Ba2OI2 (Cmmm)

This crystal was modelled from Ba2OBr2 (Cmmm; itself a randomly generated crystal) by replacing Br by I.

Method
VASP relaxed the cell in PBE, with PBE PAW potentials (O, I, Ba_sv), a 520 eV cutoff, Gaussian smearing of 0.02 eV. That geometry also served for the hybrid HSE06@PBE (GPAW) and r2SCAN (VASP). A copy was also relaxed with the machine-learned potential MACE-MPA-0+D3(BJ).

Computing times, on virtual CPUs of a shared server
Method | k-points | One run
PBE (VASP) | 5×5×7 | not given
r2SCAN (VASP) | 5×5×7 | not given
HSE06@PBE (GPAW) | 3×3×4 | 3.4 min on 2 CPUs
MACE-MPA-0+D3(BJ) | n/a | under 1 s on 1 CPU
One run is the wall time to compute the 5-atom cell from scratch, at fixed geometry with those k-points, plus any analysis of its bands, orbitals and charges, which differs between methods.

A machine-learned potential finds that this structure, once disturbed, distorts and gains at least 17 meV per atom. Spin-orbit coupling is left out of the properties listed below, though the crystal holds I. The formation energy's elemental references include the I2 molecule.

Structure
The crystal is orthorhombic (Cmmm). Its primitive cell in extended XYZ format, in Å:
5
Lattice="3.0971 -7.5483 0 3.0971 7.5483 0 0 0 3.9054" pbc="T T T"
O 3.097 0 0
I 3.097 5.065 0
I 3.097 -5.065 0
Ba 3.097 -1.775 1.953
Ba 3.097 1.775 1.953

Ba has 6 I at 3.73 to 3.83 and 2 O at 2.64 Å.

Properties
Property | Method and value
Band gap (eV) | PBE gives 2.64, HSE06@PBE gives 3.62, r2SCAN gives 3.09
Formation energy (eV/atom) | PBE gives −2.072, MACE-MPA-0+D3(BJ) gives −2.300
Volume per atom (Å³) | PBE gives 36.52, MACE-MPA-0+D3(BJ) gives 34.51
Mean static permittivity | PBE gives 14.8
Bulk modulus (GPa) | MACE-MPA-0+D3(BJ) gives 19
Harmonic-mean electron mass (m_e) | PBE gives 0.614, r2SCAN gives 0.610
Harmonic-mean hole mass (m_e) | r2SCAN gives 0.65

In PBE the gap is direct; the valence edge is mainly I p; the conduction edge is mainly Ba d.

Stability
At 0 K, PBE finds a vibration that is very soft or unstable.